Relaxed surfaces of PdTe2 (Pnnm)

Miller indices refer to the conventional cell with roughly a = 5.5 Å, b = 6.8 Å, c = 4.1 Å. A slab's termination, or an adsorbate's site, needn't be the most stable one. Unless it was free, the lattice is the bulk crystal's, which may come from another functional.

A (101) slab (10 Pd and 20 Te atoms), relaxed in r2SCAN:
30
Lattice="6.7956 0 0 0 6.9013 0 0 0 28.9363" pbc="T T F"
Te 5.885 0.017 7.108
Te 4.308 3.468 7.108
Pd 6.736 2.495 7.939
Pd 3.457 5.946 7.939
Te 2.539 1.621 8.374
Te 0.859 5.072 8.374
Te 5.925 2.473 10.538
Te 4.269 5.924 10.538
Pd 3.369 1.575 11.106
Pd 0.029 5.026 11.106
Te 0.874 0.658 11.841
Te 2.524 4.108 11.841
Te 4.246 1.519 13.752
Te 5.948 4.969 13.752
Pd 0 0.585 14.468
Pd 3.398 4.036 14.468
Te 0.848 3.102 15.185
Te 2.55 6.553 15.185
Te 5.922 0.512 17.096
Te 4.272 3.963 17.096
Pd 6.767 3.045 17.83
Pd 3.427 6.496 17.83
Te 2.527 2.148 18.398
Te 0.871 5.598 18.398
Te 5.937 3 20.563
Te 4.257 6.45 20.563
Pd 3.338 2.126 20.997
Pd 0.06 5.576 20.997
Te 0.911 1.153 21.829
Te 2.487 4.604 21.829

A (010) slab (4 Pd and 8 Te atoms), relaxed in r2SCAN:
12
Lattice="4.1499 0 0 0 5.5142 0 0 0 26.1776" pbc="T T F"
Te 0 1.35 7.115
Pd 2.075 2.725 8.153
Te 0 4.388 8.679
Te 2.075 1.548 10.577
Pd 0 5.432 11.339
Te 2.075 3.861 12.259
Te 0 1.104 13.919
Pd 2.075 2.675 14.839
Te 0 4.305 15.601
Te 2.075 1.631 17.498
Pd 0 5.482 18.025
Te 2.075 4.107 19.063

A (120) slab (20 Pd and 40 Te atoms), relaxed in r2SCAN:
60
Lattice="8.2998 0 0 0 12.954 0 0 0 28.7436" pbc="T T F"
Te 4.166 4.613 8.371
Te 8.284 4.613 8.371
Te 2.075 7.738 8.372
Te 6.225 7.754 8.372
Te 4.366 1.866 8.485
Te 8.083 1.866 8.485
Te 2.075 11.098 8.713
Te 6.225 11.065 8.683
Pd 4.152 9.394 8.911
Pd 8.298 9.394 8.911
Pd 2.075 1.006 9.368
Pd 2.075 5.42 9.978
Pd 6.225 5.457 10.008
Te 6.225 12.246 11.282
Pd 4.173 1.149 11.403
Pd 8.277 1.149 11.403
Te 2.075 2.94 11.367
Te 6.225 2.98 11.449
Te 2.075 12.205 11.405
Te 0.012 9 11.54
Te 4.138 9 11.54
Te 0.018 6.141 11.618
Te 4.132 6.141 11.618
Pd 6.225 9.905 13.017
Pd 2.075 9.845 13.08
Te 6.225 4.049 14.123
Te 0.012 0.793 14.175
Te 4.138 0.793 14.175
Te 2.075 4.042 14.186
Pd 0 5.824 14.372
Pd 4.15 5.824 14.372
Te 2.075 7.6 14.62
Te 6.225 7.606 14.558
Te 4.162 10.856 14.568
Te 8.288 10.856 14.568
Pd 2.075 1.743 15.727
Pd 6.225 1.803 15.663
Te 4.168 5.507 17.126
Te 8.281 5.507 17.126
Te 4.162 2.648 17.204
Te 8.287 2.648 17.204
Te 2.075 8.668 17.294
Pd 0.023 10.499 17.34
Pd 4.127 10.499 17.34
Te 6.225 12.398 17.338
Te 6.225 8.708 17.377
Te 2.075 12.356 17.461
Pd 2.075 6.191 18.736
Pd 6.225 6.228 18.766
Pd 6.225 10.642 19.375
Pd 0.002 2.254 19.833
Pd 4.148 2.254 19.833
Te 6.225 0.55 20.031
Te 2.075 0.584 20.061
Te 0.217 9.782 20.258
Te 3.933 9.782 20.258
Te 2.075 3.894 20.372
Te 6.225 3.91 20.372
Te 0.016 7.036 20.372
Te 4.134 7.036 20.372

A (210) slab (20 Pd and 40 Te atoms), relaxed in r2SCAN:
60
Lattice="4.1499 0 0 0 29.3344 0 0 0 27.0541" pbc="T T F"
Te 2.075 0.912 7.609
Te 2.075 15.462 7.56
Te 0 21.407 8.145
Te 0 7.138 8.309
Pd 0 2.328 8.622
Pd 0 16.624 8.765
Te 0 26.651 8.758
Te 0 12.222 9.129
Te 2.075 3.789 9.457
Te 2.075 18.103 9.541
Te 2.075 23.647 9.484
Pd 2.075 28.224 9.521
Te 2.075 9.289 9.709
Pd 2.075 20.936 9.825
Pd 2.075 6.565 9.954
Te 0 0.376 10.483
Te 0 14.62 10.543
Pd 0 24.91 10.816
Pd 0 10.499 11.143
Te 0 20.651 11.504
Te 0 6.159 11.628
Te 2.075 26.427 11.801
Te 2.075 2.831 12.243
Pd 2.075 0.018 12.308
Te 2.075 11.841 12.342
Pd 2.075 14.55 12.359
Te 2.075 17.361 12.352
Te 0 23.169 12.875
Te 0 8.62 13.073
Pd 0 4.146 13.527
Pd 0 18.813 13.527
Te 0 29.007 13.981
Te 0 14.458 14.179
Pd 2.075 8.275 14.746
Te 2.075 20.266 14.702
Pd 2.075 23.077 14.695
Te 2.075 25.786 14.712
Te 2.075 5.461 14.811
Te 2.075 11.2 15.253
Te 0 2.133 15.426
Te 0 16.975 15.551
Pd 0 27.128 15.911
Pd 0 12.716 16.238
Te 0 23.006 16.511
Te 0 7.917 16.571
Pd 2.075 1.727 17.1
Pd 2.075 16.69 17.229
Te 2.075 28.337 17.345
Pd 2.075 9.402 17.533
Te 2.075 19.524 17.513
Te 2.075 4.503 17.597
Te 2.075 13.98 17.57
Te 0 25.404 17.926
Te 0 10.976 18.296
Pd 0 21.003 18.289
Pd 0 5.965 18.432
Te 0 1.155 18.745
Te 0 16.22 18.909
Te 2.075 7.38 19.445
Te 2.075 22.165 19.494

A (102) slab (12 Pd and 24 Te atoms), relaxed in r2SCAN:
36
Lattice="6.7956 0 0 0 11.7833 0 0 0 25.777" pbc="T T F"
Te 4.373 7.905 7.336
Te 2.43 5.937 7.992
Te 5.918 11.318 7.983
Pd 0.02 7.057 8.063
Pd 3.573 10.141 8.603
Te 0.972 9.338 8.809
Te 4.308 2.625 9.021
Pd 6.698 1.503 9.598
Te 2.552 0.538 9.793
Te 5.908 5.825 10.126
Pd 3.324 4.836 10.374
Te 0.837 3.659 10.868
Te 4.273 9.142 11.101
Pd 0.048 8.114 11.33
Te 2.521 7.026 11.805
Te 5.883 0.618 12.092
Pd 3.317 11.412 12.389
Te 4.219 4.005 12.91
Te 0.821 10.313 12.867
Pd 6.715 2.906 13.388
Te 2.485 1.917 13.685
Te 5.919 7.292 13.972
Pd 3.446 6.204 14.447
Te 0.876 5.177 14.676
Te 4.234 10.66 14.909
Pd 6.722 9.482 15.403
Te 2.51 8.493 15.651
Te 5.95 1.997 15.984
Pd 3.3 1.032 16.178
Te 0.911 11.693 16.756
Te 4.37 4.98 16.968
Pd 0.175 4.178 17.174
Pd 3.418 7.261 17.714
Te 2.52 3 17.794
Te 5.828 8.381 17.785
Te 0.975 6.413 18.441

A (201) slab (10 Pd and 20 Te atoms), relaxed in r2SCAN with the first 10 atoms held:
30
Lattice="6.7956 0 0 0 9.9646 0 0 0 25.579" pbc="T T F"
Te 4.25 7.554 10.768
Te 0.852 9.526 11.55
Pd 0 6.913 11.733
Te 5.943 4.3 11.916
Te 2.546 6.272 12.698
Pd 3.398 3.659 12.881
Te 4.25 1.046 13.065
Te 0.852 3.018 13.846
Pd 0 0.405 14.029
Te 5.943 7.757 14.213
Te 5.559 7.159 7.22
Te 2.377 9.013 8.299
Te 4.09 3.956 8.351
Pd 3.269 6.475 8.456
Te 0.699 5.862 8.913
Te 5.465 0.86 9.03
Pd 6.632 8.471 9.29
Pd 6.52 3.344 9.456
Te 2.317 2.77 10.264
Pd 3.328 0.179 10.593
Te 2.47 9.753 14.844
Pd 3.314 7.172 15.198
Te 4.292 4.565 15.507
Pd 0.038 3.934 16.226
Te 0.777 6.491 16.163
Te 6.053 1.399 16.631
Pd 3.512 0.912 17.16
Te 2.535 3.356 17.354
Te 3.964 8.249 17.666
Te 1.517 9.526 18.221

A (321) slab (14 Pd and 28 Te atoms), relaxed in r2SCAN:
42
Lattice="9.6855 0 0 -1.2118 10.6582 0 0 0 25.188" pbc="T T F"
Te 9.116 1.279 7.527
Te 2.666 2.456 8.027
Te 7.435 4.794 8.286
Pd 0.264 3.647 8.473
Pd 4.991 3.672 8.601
Te 5.57 8.947 8.711
Te 1.21 6.099 8.929
Te -0.394 9.782 9.125
Te 5.576 1.344 9.637
Pd 8.127 0.333 9.844
Pd 3.026 0.474 9.827
Te 3.695 5.394 10.049
Te 9.202 2.588 10.81
Te 7.448 6.237 10.758
Pd 0.135 7.52 11.043
Pd 4.966 7.641 10.965
Te 2.467 8.964 11.208
Te 2.027 1.855 11.897
Te 6.152 9.864 12.155
Te 5.64 2.812 12.273
Pd 3.214 4.148 12.594
Pd 8.057 4.148 12.594
Te 0.788 5.483 12.915
Te -0.936 9.09 13.033
Te 4.401 6.44 13.291
Te 2.749 9.99 13.98
Pd 6.293 0.775 14.145
Pd 1.462 0.654 14.223
Te 8.666 2.058 14.43
Te 6.911 5.707 14.378
Te 2.733 2.901 15.139
Pd 7.986 7.963 15.344
Pd 3.403 7.821 15.361
Te 0.852 6.951 15.551
Te 5.61 9.172 16.063
Te 5.218 2.196 16.259
Te -0.353 10.006 16.477
Pd 1.438 4.623 16.587
Pd 6.164 4.648 16.715
Te 8.679 3.502 16.902
Te 3.763 5.839 17.161
Te 6.997 7.016 17.661

A (210) slab (10 Pd and 20 Te atoms), relaxed in r2SCAN with the first 11 atoms held:
30
Lattice="4.1499 0 0 0 14.6672 0 0 0 26.9378" pbc="T T F"
Te 0 6.07 11.497
Te 2.075 11.834 12.133
Pd 2.075 14.628 12.25
Te 2.075 2.756 12.366
Te 0 8.52 13.003
Pd 0 4.146 13.527
Te 0 14.44 14.051
Te 2.075 5.537 14.688
Pd 2.075 8.331 14.804
Te 2.075 11.126 14.921
Te 0 2.223 15.558
Te 2.075 0.885 7.519
Te 0 6.97 8.183
Pd 0 2.241 8.602
Te 0 11.949 8.861
Te 2.075 3.656 9.5
Pd 2.075 13.561 9.456
Te 2.075 9.149 9.623
Pd 2.075 6.436 9.841
Te 0 0.306 10.434
Pd 0 10.354 11.02
Pd 0 12.539 16.015
Te 0 8.274 16.618
Pd 2.075 1.815 17.207
Te 2.075 13.759 17.437
Te 2.075 4.712 17.493
Te 0 10.722 17.993
Pd 0 6.161 18.306
Te 0 1.271 18.849
Te 2.075 7.305 19.521

A (001) slab (16 Pd and 32 Te atoms), relaxed in r2SCAN:
48
Lattice="6.7956 0 0 0 11.0284 0 0 0 30.8796" pbc="T T F"
Te 2.43 4.465 7.355
Te 4.365 6.564 7.355
Pd 0 5.514 7.736
Te 0.931 1.524 9.157
Te 5.859 3.646 9.234
Te 0.936 7.383 9.234
Te 5.864 9.505 9.157
Pd 3.247 2.832 9.346
Pd 3.549 8.197 9.346
Pd 0 0 11.226
Te 4.209 1.191 11.254
Pd 0 5.514 11.28
Te 2.587 9.837 11.254
Te 2.486 4.442 11.402
Te 4.309 6.587 11.402
Te 0.82 1.573 13.34
Te 5.976 9.455 13.34
Pd 3.333 2.739 13.365
Te 5.908 3.893 13.359
Te 0.887 7.136 13.359
Pd 3.463 8.29 13.365
Te 4.253 1.152 15.442
Te 2.543 4.362 15.438
Pd 0 5.514 15.408
Te 4.253 6.666 15.438
Te 2.543 9.876 15.442
Pd 0 0 15.472
Te 0.887 1.622 17.521
Pd 3.463 2.775 17.514
Te 5.976 3.941 17.54
Te 0.82 7.087 17.54
Pd 3.333 8.253 17.514
Te 5.908 9.407 17.521
Te 4.309 1.073 19.478
Te 2.486 9.956 19.478
Pd 0 0 19.6
Te 2.587 4.323 19.625
Te 4.209 6.705 19.625
Pd 0 5.514 19.653
Pd 3.549 2.683 21.534
Pd 3.247 8.346 21.534
Te 0.936 1.869 21.646
Te 5.859 9.16 21.646
Te 5.864 3.99 21.723
Te 0.931 7.038 21.723
Pd 0 0 23.143
Te 4.365 1.049 23.525
Te 2.43 9.979 23.525

A (231) slab (14 Pd and 28 Te atoms), relaxed in r2SCAN:
42
Lattice="9.6855 0 0 -0.4168 9.9559 0 0 0 26.2256" pbc="T T F"
Te 7.352 0.328 7.21
Te 8.821 2.609 7.637
Pd 9.666 0.274 8.64
Pd 5.14 0.68 8.624
Te 5.297 3.307 8.675
Te 0.063 7.659 9.044
Te 7.258 6.289 9.211
Te 2.535 1.096 9.279
Pd 7.778 3.652 9.969
Pd 3.092 3.624 10.118
Te 3.625 6.253 10.193
Te 5.527 9.543 10.838
Te 8.367 1.122 10.858
Te 0.65 4.365 10.925
Pd 6.019 6.948 11.541
Pd 1.22 7.046 11.473
Te 1.862 9.671 11.894
Te 6.703 4.398 12.348
Te 4.203 2.997 12.462
Te 8.468 7.647 12.671
Pd 4.693 0.399 13.113
Pd 9.536 0.399 13.113
Te 0.502 3.108 13.555
Te 4.767 7.758 13.763
Te 2.267 6.357 13.877
Te 7.108 1.083 14.331
Pd 2.951 3.807 14.685
Pd 7.75 3.709 14.752
Te 8.319 6.389 15.301
Te 3.442 1.211 15.388
Te 0.603 9.632 15.368
Te 5.345 4.501 16.033
Pd 5.877 7.131 16.108
Pd 1.191 7.103 16.256
Te 6.435 9.658 16.947
Te 1.712 4.465 17.015
Te 8.906 3.096 17.181
Pd 4.246 0.119 17.601
Pd 9.406 0.525 17.586
Te 3.673 7.448 17.551
Te 0.149 8.145 18.589
Te 2.034 0.47 19.016

A (211) slab (10 Pd and 20 Te atoms), relaxed in r2SCAN with the first 12 atoms held:
30
Lattice="7.9625 0 0 3.6369 8.9767 0 0 0 24.8106" pbc="T T F"
Te 3.647 8.72 11.144
Te 7.628 8.449 11.491
Pd 3.637 2.202 11.59
Pd 5.455 6.691 11.59
Te 3.283 4.932 11.689
Te 7.264 4.662 12.037
Te 5.809 2.538 13.319
Te 1.828 2.267 13.667
Pd 7.618 0.509 13.766
Pd 9.437 4.997 13.766
Te 9.082 7.727 13.865
Te 5.101 7.456 14.212
Te 3.87 2.8 7.255
Te 7.653 7.842 7.471
Te 3.629 8.117 7.454
Pd 3.825 5.458 7.747
Pd 2.153 0.684 7.775
Te 6.097 5.893 8.868
Te 9.705 5.602 9.294
Te 5.524 2.124 9.426
Pd 9.553 8.382 9.396
Pd 7.647 3.842 9.529
Te 1.427 1.903 9.896
Te 3.621 5.386 15.514
Pd 5.366 3.369 15.776
Pd 7.194 7.873 15.762
Te 3.251 1.598 16.033
Te 7.5 5.132 15.966
Te 7.064 1.33 16.416
Te 9.175 8.286 17.496

A (321) slab (14 Pd and 28 Te atoms), relaxed in r2SCAN:
42
Lattice="9.6855 0 0 -1.2118 10.6582 0 0 0 24.4616" pbc="T T F"
Te -0.267 3.162 7.267
Te 7.493 6.536 7.83
Te 2.642 8.751 8.062
Te 1.996 1.849 8.256
Pd 0.199 7.617 8.363
Pd 5.232 7.852 8.411
Te 6.259 10.269 8.489
Te 5.698 2.79 8.821
Te 0.902 5.271 9.222
Pd 3.33 3.942 9.325
Pd 7.996 4.231 9.336
Te 8.614 9.328 9.8
Te 4.36 6.212 10.162
Te 2.678 10.028 10.545
Pd 6.272 0.783 10.66
Pd 1.407 0.834 10.752
Te 8.634 2.114 10.896
Te 6.935 5.612 11.33
Te 2.618 3.042 11.768
Te 0.936 6.57 12.017
Pd 3.289 7.938 12.231
Pd 8.132 7.938 12.231
Te 5.641 9.306 12.445
Te 5.171 2.176 12.693
Te -0.357 10.265 13.131
Te 8.841 3.104 13.566
Pd 6.382 4.384 13.71
Pd 1.518 4.435 13.801
Te 3.9 5.849 13.916
Te 2.218 9.665 14.3
Te 7.649 6.549 14.661
Pd 9.479 0.987 15.126
Pd 4.459 1.276 15.137
Te 5.675 10.606 15.24
Te 2.091 2.428 15.641
Te 0.319 5.608 15.973
Pd 1.345 8.025 16.051
Pd 6.378 8.259 16.099
Te 5.794 3.37 16.206
Te 3.936 7.125 16.4
Te -0.915 9.341 16.631
Te 8.056 2.056 17.195
